Relaxed surfaces of CsRh2P2 (I4/mmm)

Miller indices refer to the conventional cell with roughly a = 4.0 Å, c = 14.2 Å. A slab's termination, or an adsorbate's site, needn't be the most stable one. Unless it was free, the lattice is the bulk crystal's, which may come from another functional.

A (001) slab (4 Cs, 8 P and 8 Rh atoms), relaxed in r2SCAN:
20
Lattice="5.5416 0 0 0 5.5416 0 0 0 30.9249" pbc="T T F"
Cs 0 0 8.443
P 2.771 0 10.567
P 0 2.771 10.567
Rh 1.386 1.386 11.824
Rh 4.156 1.386 11.824
Rh 1.386 4.156 11.824
Rh 4.156 4.156 11.824
P 0 0 13.076
P 2.771 2.771 13.077
Cs 2.771 0 15.462
Cs 0 2.771 15.462
P 0 0 17.848
P 2.771 2.771 17.849
Rh 1.385 1.385 19.101
Rh 4.157 1.385 19.101
Rh 1.385 4.157 19.101
Rh 4.157 4.157 19.101
P 2.771 0 20.357
P 0 2.771 20.357
Cs 2.771 2.771 22.482

A (001) slab (2 Cs, 4 P and 4 Rh atoms), relaxed in r2SCAN with the first 4 atoms held:
10
Lattice="3.9185 0 0 0 3.9185 0 0 0 28.5437" pbc="T T F"
Cs 0 0 13.081
P 1.959 1.959 15.462
Rh 1.959 0 16.717
Rh 0 1.959 16.717
P 0 0 8.226
Rh 1.959 0 9.459
Rh 0 1.959 9.459
P 1.959 1.959 10.718
P 0 0 17.988
Cs 1.959 1.959 20.069
